Relaxed crystal structures

Ti2TaC3 (Cmmm), relaxed in r2SCAN:
{"group": "Cmmm", "cell": {"a": 13.137, "b": 4.38, "c": 4.375}, "sites": [["Ti", "2a", 0, 0, 0], ["Ti", "2c", 0.5, 0, 0.5], ["Ti", "4h", 0.1651, 0, 0.5], ["Ta", "4g", 0.3352, 0, 0], ["C", "2b", 0.5, 0, 0], ["C", "2d", 0, 0, 0.5], ["C", "4g", 0.1653, 0, 0], ["C", "4h", 0.3334, 0, 0.5]]}

Ti2TaC3 (P4/nmm), relaxed in r2SCAN:
{"group": "P4/nmm", "origin": 2, "cell": {"a": 3.102, "c": 13.111}, "sites": [["Ta", "2c", 0.25, 0.25, 0.0904], ["C", "2c", 0.25, 0.25, 0.2532], ["Ti", "2c", 0.25, 0.25, 0.419], ["C", "2c", 0.25, 0.25, 0.5822], ["Ti", "2c", 0.25, 0.25, 0.7422], ["C", "2c", 0.25, 0.25, 0.9141]]}

Ti2TaC3 (C2/m), relaxed in r2SCAN:
{"group": "C2/m", "cell": {"a": 8.765, "b": 8.762, "c": 13.115, "beta": 90.01}, "sites": [["Ti", "4i", 0.1243, 0, 0.0876], ["Ta", "4i", 0.626, 0, 0.0877], ["Ta", "8j", 0.3751, 0.2511, 0.0873], ["C", "4i", 0.3739, 0, 0.0848], ["C", "4i", 0.8762, 0, 0.0844], ["C", "8j", 0.1251, 0.2486, 0.0853], ["Ti", "4i", 0.3751, 0, 0.2536], ["Ti", "4i", 0.8753, 0, 0.2545], ["Ti", "8j", 0.1252, 0.2498, 0.2538], ["C", "4i", 0.1252, 0, 0.2503], ["C", "4i", 0.6251, 0, 0.2518], ["C", "8j", 0.3752, 0.2501, 0.252], ["Ta", "4i", 0.1265, 0, 0.4174], ["Ti", "4i", 0.6239, 0, 0.417], ["Ti", "8j", 0.3752, 0.249, 0.4171], ["C", "4i", 0.3761, 0, 0.417], ["C", "4i", 0.874, 0, 0.4161], ["C", "8j", 0.1251, 0.2508, 0.417]]}

Ti8Ta3C11 (I4/mmm), relaxed in r2SCAN:
{"group": "I4/mmm", "cell": {"a": 3.095, "c": 47.98}, "sites": [["Ta", "2a", 0, 0, 0], ["C", "4e", 0, 0, 0.0457], ["Ti", "4e", 0, 0, 0.0912], ["C", "4e", 0, 0, 0.1357], ["Ti", "4e", 0, 0, 0.1796], ["C", "4e", 0, 0, 0.2266], ["Ta", "4e", 0, 0, 0.2746], ["C", "4e", 0, 0, 0.3193], ["Ti", "4e", 0, 0, 0.3645], ["C", "4e", 0, 0, 0.4093], ["Ti", "4e", 0, 0, 0.4531], ["C", "2b", 0, 0, 0.5]]}
